Relaxed structures: I4/mcm Mo5Si3(100) on Fm-3m TaN(100)

2 cells of Mo5Si3(100) on 10 of TaN(100), with [001] along [01-2]; the film is strained by +1.9% and +0.3% in the plane and −0.5% along its normal. The learned potential PET-MAD placed the film on the substrate, for up to three pairs of terminations. DFT then relaxed up to 6 Å on each side of the interface, with the rest of the substrate held and the rest of the film rigid, and the same atoms of each slab alone.

The interface (60 Mo, 60 N, 36 Si and 60 Ta atoms), relaxed in r2SCAN+rVV10:
216
Lattice="3.1032 9.3095 0 -9.3095 3.1032 0 0 0 40.32" pbc="T T F"
N -6.484 3.003 6.821
N -3.381 3.003 6.821
N -0.277 3.003 6.821
N -6.484 6.106 6.821
N -3.381 6.106 6.821
N -0.277 6.106 6.821
N -6.484 9.209 6.821
N -3.381 9.209 6.821
N -0.277 9.209 6.821
N 2.826 9.209 6.821
Ta -1.831 1.448 7.182
Ta -8.037 4.551 7.182
Ta -4.934 4.551 7.182
Ta -1.831 4.551 7.182
Ta 1.272 4.551 7.182
Ta -4.934 7.654 7.182
Ta -1.831 7.654 7.182
Ta 1.272 7.654 7.182
Ta -4.934 10.757 7.182
Ta -1.831 10.757 7.182
Ta -6.444 3.025 9.107
Ta -3.341 3.025 9.107
Ta -0.238 3.025 9.107
Ta -6.444 6.128 9.107
Ta -3.341 6.128 9.107
Ta -0.238 6.128 9.107
Ta -6.444 9.231 9.107
Ta -3.341 9.231 9.107
Ta -0.238 9.231 9.107
Ta 2.865 9.231 9.107
N -1.789 1.476 9.359
N -7.995 4.58 9.359
N -4.892 4.58 9.359
N -1.789 4.58 9.359
N 1.314 4.58 9.359
N -4.892 7.683 9.359
N -1.789 7.683 9.359
N 1.314 7.683 9.359
N -4.892 10.786 9.359
N -1.789 10.786 9.359
N -6.507 3.011 11.362
N -3.404 3.011 11.362
N -0.301 3.011 11.362
N -6.507 6.114 11.362
N -3.404 6.114 11.362
N -0.301 6.114 11.362
N -6.507 9.217 11.362
N -3.404 9.217 11.362
N -0.301 9.217 11.362
N 2.802 9.217 11.362
Ta -1.844 1.462 11.573
Ta -8.05 4.565 11.573
Ta -4.947 4.565 11.573
Ta -1.844 4.565 11.573
Ta 1.259 4.565 11.573
Ta -4.947 7.668 11.573
Ta -1.844 7.668 11.573
Ta 1.259 7.668 11.573
Ta -4.947 10.771 11.573
Ta -1.844 10.771 11.573
N -1.84 1.695 13.65
Ta -6.281 3 13.629
Ta -0.055 2.998 13.617
Ta -3.162 6.096 13.6
Ta -0.424 6.133 13.629
N 1.343 7.46 13.638
N -1.836 7.894 13.632
Ta -6.267 9.198 13.594
Ta -0.069 9.221 13.604
Ta -3.534 9.264 13.637
Ta 2.667 9.256 13.634
Ta -3.541 3.046 13.663
N -1.753 4.35 13.661
N -7.961 4.361 13.716
N -4.942 4.788 13.703
N 1.268 4.778 13.714
Ta -6.619 6.148 13.695
N -4.846 7.466 13.678
N -1.754 10.578 13.732
N -4.951 10.995 13.673
Ta -1.639 7.657 15.731
Ta 1.154 7.673 15.74
Ta -1.689 1.479 15.768
Ta -1.916 4.544 15.781
Ta 1.433 4.534 15.831
Ta -8.124 4.577 15.826
Ta -4.768 4.555 15.818
Ta -5.037 7.655 15.798
N -3.312 9.084 15.806
N -6.483 9.336 15.79
Ta -4.771 10.772 15.79
N -3.367 2.899 15.897
N -0.22 3.115 15.868
N -0.234 5.982 15.874
N -3.335 6.217 15.856
N 2.855 9.123 15.87
N -0.245 9.349 15.866
Ta -1.931 10.785 15.854
N -6.434 3.139 15.968
N -6.452 5.979 16.006
N -1.783 1.517 17.818
N -1.788 4.498 17.821
N 1.305 7.645 17.803
N -1.782 7.683 17.799
N -4.936 7.488 17.873
N -4.852 10.949 17.867
N -4.806 4.525 18.042
N -8.084 4.6 18.043
N 1.357 4.582 18.04
Ta -3.54 9.139 17.994
Ta -6.256 9.303 17.993
N -1.836 10.744 18.042
Ta -3.202 6.175 18.166
Ta -0.241 6.156 18.24
Ta -0.236 9.174 18.233
Ta 2.718 9.161 18.174
Ta -3.284 2.894 18.518
Ta -6.421 3.065 18.482
Ta -0.294 3.126 18.524
Ta -6.471 6.059 18.489
Mo -4.15 4.87 20.148
Mo -7.541 8.395 20.095
Mo -2.243 10.033 20.092
Mo -8.735 4.249 20.15
Si -4.895 9.216 20.505
Mo -1.19 5.404 20.67
Mo -0.238 7.665 20.713
Mo 0.714 9.926 20.669
Si -5.569 6.896 20.795
Si -4.213 11.535 20.794
Mo -1.789 3.009 20.899
Si -6.443 4.562 20.878
Mo -3.113 7.422 21.386
Mo 2.637 7.908 21.387
Mo -4.697 2.686 21.559
Mo -8.19 6.435 21.563
Si 0.842 5.967 22.336
Si -1.316 9.362 22.337
Si -0.607 1.278 22.414
Si -2.971 4.74 22.415
Mo -7.537 3.595 22.94
Mo -5.349 5.527 22.94
Mo -6.041 8.338 22.885
Mo -3.743 10.092 22.883
Mo -2.893 2.064 23.425
Mo -0.684 3.955 23.426
Mo -1.369 6.761 23.379
Mo 0.895 8.567 23.38
Si -3.742 7.541 23.887
Si -6.04 10.889 23.889
Si -5.269 2.878 23.977
Si -7.617 6.243 23.979
Mo -0.102 1.141 24.841
Mo -3.476 4.878 24.841
Mo 1.467 5.818 24.794
Mo -1.943 9.511 24.794
Si -1.79 3.011 25.539
Mo -6.442 4.559 25.532
Si -1.014 5.339 25.537
Mo -5.667 6.887 25.546
Si -0.239 7.666 25.539
Mo -4.891 9.214 25.532
Si 0.538 9.994 25.537
Mo -4.115 11.542 25.546
Mo -4.264 2.539 26.27
Mo 0.684 3.48 26.269
Mo -2.712 7.194 26.27
Mo 2.235 8.135 26.269
Si -8.395 3.944 27.138
Si -4.493 5.171 27.14
Si -6.843 8.599 27.138
Si -2.942 9.826 27.14
Mo -1.461 1.604 27.692
Mo -2.115 4.413 27.695
Mo 0.09 6.259 27.692
Mo -0.563 9.068 27.695
Mo -6.116 3.157 28.175
Mo -6.772 5.966 28.173
Mo -4.565 7.812 28.175
Mo -5.221 10.621 28.173
Si -3.739 2.361 28.701
Si 0.159 3.652 28.701
Si -2.188 7.016 28.701
Si 1.711 8.307 28.701
Mo -8.953 4.109 29.602
Mo -3.937 5.019 29.605
Mo -7.402 8.763 29.602
Mo -2.385 9.673 29.605
Mo -1.791 3.007 30.326
Si -6.443 4.568 30.29
Mo -1.016 5.334 30.328
Si -5.671 6.897 30.291
Mo -0.24 7.661 30.326
Si -4.891 9.223 30.29
Mo 0.536 9.989 30.328
Si -4.119 11.552 30.291
Mo -4.729 2.698 31.016
Mo -8.162 6.429 31.019
Mo -3.177 7.353 31.016
Mo -6.611 11.083 31.019
Si -0.616 1.318 32.023
Si -2.967 4.683 32.029
Si 0.936 5.973 32.023
Si -1.416 9.337 32.029
Mo -7.513 3.642 32.384
Mo -5.368 5.512 32.384
Mo -5.961 8.296 32.384
Mo -3.816 10.166 32.384
Mo -2.972 2.09 32.773
Mo -0.614 3.896 32.774
Mo -1.421 6.745 32.773
Mo 0.938 8.55 32.774
Si -5.31 2.913 33.462
Si -7.56 6.25 33.466
Si -3.758 7.568 33.462
Si -6.008 10.905 33.466

The strained slab of I4/mcm Mo5Si3(100) alone (60 Mo and 36 Si atoms), relaxed in r2SCAN+rVV10:
96
Lattice="3.1032 9.3095 0 -9.3095 3.1032 0 0 0 26.88" pbc="T T F"
Mo -8.948 4.133 6.911
Mo -3.963 5.058 6.911
Mo -7.397 8.788 6.911
Mo -2.411 9.713 6.911
Si -6.456 4.597 7.078
Si -5.679 6.924 7.077
Si -4.905 9.252 7.078
Si -4.127 11.579 7.077
Mo -1.801 3.046 7.452
Mo -1.025 5.373 7.451
Mo -0.249 7.7 7.452
Mo 0.527 10.028 7.452
Mo -4.737 2.732 8.031
Mo -8.173 6.463 8.034
Mo -3.186 7.387 8.031
Mo -6.621 11.118 8.034
Si -0.666 1.376 9.042
Si -2.933 4.717 9.042
Si 0.885 6.031 9.042
Si -1.382 9.372 9.042
Mo -7.524 3.659 9.366
Mo -5.385 5.534 9.366
Mo -5.973 8.314 9.366
Mo -3.834 10.188 9.366
Mo -2.965 2.142 9.978
Mo -0.635 3.951 9.979
Mo -1.413 6.797 9.978
Mo 0.917 8.605 9.979
Si -5.306 2.917 10.494
Si -7.602 6.277 10.496
Si -3.755 7.571 10.494
Si -6.05 10.932 10.496
Mo -0.08 1.179 11.399
Mo -3.52 4.912 11.399
Mo 1.471 5.834 11.399
Mo -1.968 9.567 11.399
Si -1.801 3.047 12.096
Mo -6.453 4.596 12.089
Si -1.025 5.375 12.094
Mo -5.678 6.923 12.103
Si -0.25 7.702 12.096
Mo -4.902 9.25 12.089
Si 0.527 10.03 12.094
Mo -4.126 11.578 12.103
Mo -4.275 2.575 12.827
Mo 0.673 3.516 12.826
Mo -2.723 7.23 12.827
Mo 2.224 8.171 12.826
Si -8.406 3.98 13.695
Si -4.504 5.208 13.697
Si -6.854 8.635 13.695
Si -2.953 9.863 13.697
Mo -1.472 1.64 14.249
Mo 0.079 6.295 14.249
Mo -2.126 4.45 14.252
Mo -0.574 9.104 14.252
Mo -6.127 3.193 14.732
Mo -6.784 6.002 14.73
Mo -4.576 7.848 14.732
Mo -5.232 10.657 14.73
Si -3.75 2.397 15.258
Si 0.148 3.688 15.258
Si -2.199 7.052 15.258
Si 1.7 8.343 15.258
Mo 0.345 1.042 16.159
Mo -3.948 5.055 16.162
Mo 1.897 5.697 16.159
Mo -2.397 9.71 16.162
Si -6.454 4.604 16.847
Si -5.682 6.933 16.848
Si -4.902 9.259 16.847
Si -4.13 11.588 16.848
Mo -1.803 3.043 16.883
Mo -1.027 5.37 16.885
Mo -0.251 7.698 16.883
Mo 0.525 10.025 16.885
Mo -4.74 2.734 17.573
Mo -8.173 6.465 17.576
Mo -3.188 7.389 17.573
Mo -6.622 11.12 17.576
Si -0.627 1.354 18.58
Si -2.978 4.719 18.586
Si 0.925 6.009 18.58
Si -1.427 9.374 18.586
Mo -7.524 3.678 18.941
Mo -5.379 5.548 18.94
Mo -5.972 8.333 18.941
Mo -3.827 10.203 18.94
Mo -2.983 2.127 19.33
Mo -0.625 3.932 19.331
Mo -1.432 6.781 19.33
Mo 0.927 8.587 19.331
Si -5.321 2.949 20.019
Si -7.571 6.286 20.023
Si -3.769 7.604 20.019
Si -6.019 10.941 20.023

The interface (60 Mo, 60 N, 36 Si and 60 Ta atoms), relaxed in r2SCAN+rVV10:
216
Lattice="3.1032 9.3095 0 -9.3095 3.1032 0 0 0 40.32" pbc="T T F"
N -6.484 3.003 6.944
N -3.381 3.003 6.944
N -0.277 3.003 6.944
N -6.484 6.106 6.944
N -3.381 6.106 6.944
N -0.277 6.106 6.944
N -6.484 9.209 6.944
N -3.381 9.209 6.944
N -0.277 9.209 6.944
N 2.826 9.209 6.944
Ta -1.831 1.448 7.305
Ta -8.037 4.551 7.305
Ta -4.934 4.551 7.305
Ta -1.831 4.551 7.305
Ta 1.272 4.551 7.305
Ta -4.934 7.654 7.305
Ta -1.831 7.654 7.305
Ta 1.272 7.654 7.305
Ta -4.934 10.757 7.305
Ta -1.831 10.757 7.305
Ta -6.444 3.025 9.23
Ta -3.341 3.025 9.23
Ta -0.238 3.025 9.23
Ta -6.444 6.128 9.23
Ta -3.341 6.128 9.23
Ta -0.238 6.128 9.23
Ta -6.444 9.231 9.23
Ta -3.341 9.231 9.23
Ta -0.238 9.231 9.23
Ta 2.865 9.231 9.23
N -1.789 1.476 9.482
N -7.995 4.58 9.482
N -4.892 4.58 9.482
N -1.789 4.58 9.482
N 1.314 4.58 9.482
N -4.892 7.683 9.482
N -1.789 7.683 9.482
N 1.314 7.683 9.482
N -4.892 10.786 9.482
N -1.789 10.786 9.482
N -6.507 3.011 11.485
N -3.404 3.011 11.485
N -0.301 3.011 11.485
N -6.507 6.114 11.485
N -3.404 6.114 11.485
N -0.301 6.114 11.485
N -6.507 9.217 11.485
N -3.404 9.217 11.485
N -0.301 9.217 11.485
N 2.802 9.217 11.485
Ta -1.844 1.462 11.696
Ta -8.05 4.565 11.696
Ta -4.947 4.565 11.696
Ta -1.844 4.565 11.696
Ta 1.259 4.565 11.696
Ta -4.947 7.668 11.696
Ta -1.844 7.668 11.696
Ta 1.259 7.668 11.696
Ta -4.947 10.771 11.696
Ta -1.844 10.771 11.696
Ta -0.307 2.811 13.665
Ta -6.276 2.912 13.667
Ta -3.243 6.218 13.691
Ta -6.477 9.042 13.725
Ta -0.366 8.975 13.729
Ta -3.238 9.106 13.716
Ta 2.924 9.347 13.744
N -2.004 1.319 13.82
Ta -3.491 3.024 13.813
N -7.776 4.54 13.799
N -4.934 4.746 13.795
Ta -0.375 6.215 13.774
Ta -6.503 6.328 13.765
N 1.422 7.652 13.826
N -4.894 10.711 13.815
N -1.807 4.504 13.895
N 1.054 4.574 13.868
N -4.806 7.67 13.982
N -1.711 10.608 14.007
N -1.868 7.644 14.468
N -6.54 3.044 15.83
N -0.394 3.056 15.802
Ta -1.689 1.339 15.946
Ta -8.094 4.673 15.913
N -3.248 2.963 16.041
Ta -4.927 4.412 15.952
N -6.39 6.118 15.972
N -3.437 6.07 16.008
N -0.263 6.156 16.05
Ta 1.272 7.6 15.981
N -6.424 9.163 15.963
N -3.351 9.232 15.959
N 2.932 9.161 15.961
Ta -4.85 10.772 16.031
Ta 1.263 4.471 16.085
Ta -1.781 4.707 16.082
N -0.29 9.147 16.193
Ta -1.782 10.748 16.197
Ta -4.812 7.645 16.261
Ta -1.933 7.644 16.548
Ta -0.303 3.013 18.019
N -7.975 4.438 17.957
N 1.612 7.82 18.003
N -1.675 1.353 18.081
Ta -6.269 2.838 18.05
N -4.951 4.561 18.057
N 1.161 4.769 18.135
N -4.845 10.591 18.106
Ta -3.43 2.874 18.29
N -1.87 4.488 18.32
Ta -3.373 5.949 18.3
N -5.26 7.557 18.288
Ta -0.059 9.264 18.414
N -1.873 10.491 18.429
Ta -6.548 9.245 18.705
Ta 3.07 9.231 18.748
Ta -6.889 6.09 18.766
N -1.64 7.525 18.924
Ta -3.385 9.078 19.067
Ta -0.328 5.826 19.293
Si -5.239 7.48 20.344
Si 0.203 2.723 20.421
Si -6.857 3.223 20.433
Si 1.552 7.786 20.41
Mo -4.56 1.791 20.554
Mo -2.133 3.996 20.553
Mo -2.886 6.762 20.868
Mo -0.834 8.341 20.853
Mo -5.401 10.056 21.223
Mo -7.559 8.275 21.283
Mo 0.116 0.38 21.398
Mo -6.804 5.525 21.379
Si -2.268 1.245 21.647
Si -4.486 4.526 21.615
Si -0.624 5.811 21.839
Si -3.059 9.341 21.757
Mo -6.318 2.64 22.726
Mo -0.431 3.201 22.714
Mo -4.765 7.28 22.779
Mo 1.135 7.926 22.791
Mo -3.367 2.919 23.346
Mo -2.607 5.244 23.384
Mo -1.823 7.584 23.449
Si -6.468 9.149 23.394
Mo -1.072 9.911 23.39
Si -8.018 4.485 23.458
Si -7.262 6.837 23.468
Si -5.682 11.444 23.465
Mo -5.528 4.953 24.14
Mo -1.206 0.915 24.162
Mo 0.374 5.58 24.168
Mo -4.011 9.598 24.166
Si -5.303 2.296 25.019
Si -1.442 3.578 25.015
Si -3.764 6.911 25.048
Si 0.113 8.256 25.052
Mo -7.702 3.079 25.572
Mo -8.355 5.889 25.576
Mo -6.15 7.734 25.572
Mo -6.804 10.544 25.576
Mo -3.047 1.529 26.055
Mo -3.704 4.338 26.053
Mo -1.496 6.184 26.055
Mo -2.152 8.993 26.053
Si -0.67 0.765 26.608
Si -6.08 5.097 26.607
Si 0.882 5.419 26.608
Si -4.528 9.752 26.607
Mo -5.85 2.464 27.478
Mo -0.902 3.403 27.478
Mo -4.299 7.118 27.478
Mo 0.65 8.058 27.478
Si -3.376 2.935 28.207
Mo -8.028 4.483 28.217
Si -2.6 5.262 28.21
Mo -7.252 6.811 28.203
Si -1.824 7.59 28.207
Mo -6.476 9.138 28.217
Si -1.049 9.917 28.21
Mo -5.701 11.465 28.203
Mo -1.671 1.074 28.908
Mo -5.08 4.793 28.907
Mo -0.119 5.729 28.908
Mo -3.529 9.448 28.907
Si -6.86 2.795 29.835
Si 0.11 3.069 29.832
Si -5.308 7.449 29.835
Si 1.662 7.724 29.832
Mo -4.496 2.017 30.328
Mo -2.251 3.854 30.326
Mo -2.944 6.671 30.328
Mo -0.699 8.509 30.326
Mo -9.077 3.541 30.907
Mo -6.986 5.429 30.91
Mo -7.525 8.195 30.907
Mo -5.434 10.084 30.91
Si -2.211 1.253 31.286
Si -4.54 4.616 31.286
Si -0.659 5.908 31.286
Si -2.988 9.271 31.286
Mo -6.337 2.624 32.307
Mo -0.413 3.243 32.302
Mo -4.785 7.279 32.307
Mo 1.139 7.897 32.302
Mo -3.374 2.935 32.835
Mo -2.6 5.26 32.836
Mo -1.822 7.59 32.835
Mo -1.049 9.915 32.836
Si -8.032 4.484 33.175
Si -7.253 6.811 33.176
Si -6.48 9.139 33.175
Si -5.701 11.466 33.176
Mo -1.26 0.932 33.447
Mo -5.492 4.924 33.448
Mo 0.291 5.587 33.447
Mo -3.94 9.579 33.448

The strained slab of I4/mcm Mo5Si3(100) alone (60 Mo and 36 Si atoms), relaxed in r2SCAN+rVV10:
96
Lattice="3.1032 9.3095 0 -9.3095 3.1032 0 0 0 26.88" pbc="T T F"
Si -7.029 2.937 6.84
Si 0.175 3.124 6.842
Si -5.475 7.595 6.84
Si 1.726 7.783 6.841
Mo -4.693 2.167 7.524
Mo -2.156 3.907 7.525
Mo -3.14 6.821 7.524
Mo -0.606 8.563 7.524
Mo 0.102 0.568 7.93
Mo 1.653 5.217 7.931
Mo -6.952 5.503 7.931
Mo -5.402 10.157 7.93
Si -2.303 1.369 8.327
Si -4.546 4.705 8.327
Si -0.75 6.023 8.326
Si -2.996 9.359 8.327
Mo -6.369 2.724 9.291
Mo -0.481 3.347 9.294
Mo -4.817 7.379 9.292
Mo 1.071 8.002 9.292
Mo -3.425 3.036 10.017
Si -8.08 4.587 10.013
Mo -2.648 5.364 10.018
Si -7.304 6.914 10.013
Mo -1.873 7.691 10.017
Si -6.529 9.241 10.013
Mo -1.097 10.018 10.018
Si -5.753 11.569 10.012
Mo -1.246 1.018 10.728
Mo -5.604 5.053 10.726
Mo 0.305 5.673 10.728
Mo -4.052 9.708 10.726
Si -5.374 2.392 11.615
Si -1.475 3.68 11.615
Si -3.822 7.047 11.615
Si 0.076 8.335 11.615
Mo -7.752 3.182 12.147
Mo -6.2 7.837 12.147
Mo 0.904 2.889 12.151
Mo 2.456 7.543 12.151
Mo -3.097 1.632 12.63
Mo -3.754 4.441 12.629
Mo -1.546 6.287 12.63
Mo -2.202 9.096 12.629
Si -0.72 0.867 13.184
Si -6.13 5.2 13.183
Si 0.832 5.522 13.184
Si -4.578 9.855 13.183
Mo -5.9 2.567 14.053
Mo -0.952 3.506 14.053
Mo -4.349 7.221 14.053
Mo 0.6 8.161 14.053
Si -3.426 3.038 14.783
Mo -8.078 4.586 14.792
Si -2.65 5.365 14.785
Mo -7.303 6.913 14.778
Si -1.874 7.693 14.783
Mo -6.527 9.241 14.792
Si -1.099 10.02 14.785
Mo -5.751 11.568 14.778
Mo -1.721 1.177 15.483
Mo -5.13 4.896 15.483
Mo -0.169 5.831 15.483
Mo -3.579 9.551 15.483
Si -6.91 2.897 16.411
Si 0.06 3.172 16.407
Si -5.358 7.552 16.411
Si 1.612 7.826 16.407
Mo -4.546 2.12 16.904
Mo -2.301 3.957 16.902
Mo -2.995 6.774 16.904
Mo -0.749 8.612 16.902
Mo -9.127 3.643 17.483
Mo -7.036 5.532 17.485
Mo -7.575 8.298 17.483
Mo -5.484 10.187 17.485
Si -2.261 1.356 17.861
Si -4.59 4.719 17.861
Si -0.709 6.01 17.861
Si -3.038 9.373 17.861
Mo -6.387 2.727 18.883
Mo -0.463 3.345 18.878
Mo -4.835 7.381 18.883
Mo 1.089 8 18.878
Mo -3.424 3.038 19.411
Mo -2.65 5.363 19.412
Mo -1.872 7.693 19.411
Mo -1.099 10.018 19.412
Si -8.082 4.587 19.75
Si -7.303 6.914 19.751
Si -6.53 9.242 19.75
Si -5.751 11.569 19.751
Mo -1.311 1.035 20.022
Mo -5.542 5.027 20.023
Mo 0.241 5.689 20.022
Mo -3.991 9.682 20.023

The interface (60 Mo, 60 N, 36 Si and 60 Ta atoms), relaxed in r2SCAN+rVV10:
216
Lattice="3.1032 9.3095 0 -9.3095 3.1032 0 0 0 40.96" pbc="T T F"
N -6.484 3.003 6.744
N -3.381 3.003 6.744
N -0.277 3.003 6.744
N -6.484 6.106 6.744
N -3.381 6.106 6.744
N -0.277 6.106 6.744
N -6.484 9.209 6.744
N -3.381 9.209 6.744
N -0.277 9.209 6.744
N 2.826 9.209 6.744
Ta -1.831 1.448 7.105
Ta -8.037 4.551 7.105
Ta -4.934 4.551 7.105
Ta -1.831 4.551 7.105
Ta 1.272 4.551 7.105
Ta -4.934 7.654 7.105
Ta -1.831 7.654 7.105
Ta 1.272 7.654 7.105
Ta -4.934 10.757 7.105
Ta -1.831 10.757 7.105
Ta -6.444 3.025 9.03
Ta -3.341 3.025 9.03
Ta -0.238 3.025 9.03
Ta -6.444 6.128 9.03
Ta -3.341 6.128 9.03
Ta -0.238 6.128 9.03
Ta -6.444 9.231 9.03
Ta -3.341 9.231 9.03
Ta -0.238 9.231 9.03
Ta 2.865 9.231 9.03
N -1.789 1.476 9.281
N -7.995 4.58 9.281
N -4.892 4.58 9.281
N -1.789 4.58 9.281
N 1.314 4.58 9.281
N -4.892 7.683 9.281
N -1.789 7.683 9.281
N 1.314 7.683 9.281
N -4.892 10.786 9.281
N -1.789 10.786 9.281
N -6.507 3.011 11.285
N -3.404 3.011 11.285
N -0.301 3.011 11.285
N -6.507 6.114 11.285
N -3.404 6.114 11.285
N -0.301 6.114 11.285
N -6.507 9.217 11.285
N -3.404 9.217 11.285
N -0.301 9.217 11.285
N 2.802 9.217 11.285
Ta -1.844 1.462 11.496
Ta -8.05 4.565 11.496
Ta -4.947 4.565 11.496
Ta -1.844 4.565 11.496
Ta 1.259 4.565 11.496
Ta -4.947 7.668 11.496
Ta -1.844 7.668 11.496
Ta 1.259 7.668 11.496
Ta -4.947 10.771 11.496
Ta -1.844 10.771 11.496
Ta -3.391 2.858 13.522
Ta -6.491 3.213 13.494
Ta -0.226 3.224 13.515
Ta -6.433 5.976 13.498
Ta -0.261 5.99 13.537
Ta -3.36 6.268 13.487
Ta -3.432 9.108 13.502
Ta 2.871 9.129 13.493
Ta -6.38 9.373 13.49
Ta -0.25 9.407 13.538
N -1.623 1.516 13.646
N 1.501 4.601 13.616
N -2.02 10.79 13.607
N -8.16 4.626 13.735
N -4.76 4.573 13.733
N -1.988 4.562 13.655
N -5.048 7.639 13.741
N -1.671 7.71 13.665
N 1.175 7.688 13.658
N -4.764 10.849 13.739
N -0.242 3.121 15.749
Ta 1.273 4.716 15.739
N -3.264 6.219 15.741
N 2.737 9.17 15.739
Ta -1.8 10.665 15.728
Ta -1.747 1.494 15.795
N -3.381 2.96 15.751
N -6.409 3.064 15.773
Ta -1.886 4.586 15.81
N -6.523 6.115 15.777
N -0.403 6.176 15.764
Ta 1.327 7.513 15.813
Ta -1.854 7.871 15.818
N -6.337 9.179 15.757
N -0.121 9.211 15.766
N -3.498 9.316 15.762
Ta -8.114 4.521 15.931
Ta -4.822 4.653 15.928
Ta -4.885 7.635 15.959
Ta -4.948 10.859 15.955
N 1.396 4.488 17.828
N -1.91 10.908 17.811
N -1.975 1.557 17.864
Ta -6.543 3.037 17.896
N -1.65 4.52 17.87
Ta -6.383 6.167 17.899
N -1.772 7.525 17.891
N 1.256 7.861 17.884
Ta -0.137 2.761 17.956
Ta -3.501 3.308 17.959
Ta -3.454 6.105 18.02
Ta -0.003 6.06 17.969
Ta -3.397 9.139 17.964
Ta -0.514 9.33 17.978
Ta 2.932 9.286 18.021
Ta -6.415 9.361 17.961
N -7.841 4.593 18.188
N -5.091 4.606 18.198
N -4.979 7.715 18.244
N -4.835 10.793 18.233
Mo -1.567 7.027 19.939
Mo 1.062 8.35 19.936
Mo -2.708 1.893 19.963
Mo -0.894 4.184 19.963
Si -0.399 1.261 20.615
Si -3.204 4.81 20.619
Si 0.901 5.896 20.649
Si -1.406 9.489 20.641
Mo -4.692 2.687 21.573
Mo 1.088 3.389 21.578
Mo -3.246 7.427 21.664
Mo -6.567 11.058 21.663
Si -6.458 4.588 22.026
Si -5.714 6.912 22.03
Si -4.098 11.574 22.029
Si -4.906 9.243 22.083
Mo -1.803 3.037 22.318
Mo -1.127 5.396 22.326
Mo -0.252 7.693 22.314
Mo 0.626 9.987 22.321
Mo -8.895 4.122 22.982
Mo -4.021 5.054 22.983
Mo -7.377 8.749 22.985
Mo -2.435 9.738 22.98
Si -3.75 2.363 23.875
Si 0.143 3.708 23.877
Si -2.213 7.09 23.917
Si 1.71 8.295 23.916
Mo -6.16 3.2 24.341
Mo -6.755 5.976 24.343
Mo -4.633 7.845 24.358
Mo -5.178 10.641 24.358
Mo -1.414 1.63 24.899
Mo -2.193 4.444 24.899
Mo 0.103 6.266 24.894
Mo -0.606 9.118 24.893
Si -8.38 3.942 25.444
Si -4.535 5.233 25.443
Si -6.846 8.602 25.44
Si -2.965 9.883 25.437
Mo -4.278 2.567 26.3
Mo 0.67 3.507 26.299
Mo -2.726 7.222 26.3
Mo 2.222 8.161 26.299
Si -1.803 3.039 27.029
Mo -6.456 4.587 27.038
Si -1.028 5.366 27.032
Mo -5.68 6.914 27.025
Si -0.252 7.694 27.029
Mo -4.904 9.241 27.038
Si 0.524 10.02 27.032
Mo -4.129 11.569 27.025
Mo -0.106 1.18 27.761
Mo -3.502 4.894 27.763
Mo 1.446 5.835 27.761
Mo -1.95 9.548 27.763
Si -5.283 2.871 28.633
Si -7.632 6.299 28.631
Si -3.731 7.526 28.633
Si -6.081 10.953 28.631
Mo -2.923 2.119 29.162
Mo -0.679 3.957 29.16
Mo -1.372 6.774 29.162
Mo 0.873 8.612 29.16
Mo -7.505 3.648 29.707
Mo -5.412 5.527 29.71
Mo -5.953 8.303 29.707
Mo -3.86 10.182 29.71
Si -0.613 1.346 30.154
Si -2.993 4.724 30.155
Si 0.938 6.001 30.154
Si -1.441 9.379 30.155
Mo -4.779 2.735 31.115
Mo -8.139 6.447 31.114
Mo -3.227 7.39 31.115
Mo -6.588 11.101 31.114
Mo -1.803 3.036 31.758
Mo -1.028 5.364 31.758
Mo -0.251 7.691 31.758
Mo 0.523 10.019 31.758
Si -6.458 4.589 32.007
Si -5.681 6.918 32.003
Si -4.906 9.244 32.007
Si -4.129 11.573 32.003
Mo 0.31 1.042 32.459
Mo -3.914 5.03 32.463
Mo 1.861 5.696 32.459
Mo -2.362 9.685 32.463
Si -3.836 2.419 33.475
Si 0.223 3.651 33.47
Si -2.284 7.074 33.475
Si 1.775 8.305 33.47
Mo -1.535 1.656 34.092
Mo -2.071 4.422 34.095
Mo 0.016 6.31 34.092
Mo -0.52 9.077 34.095
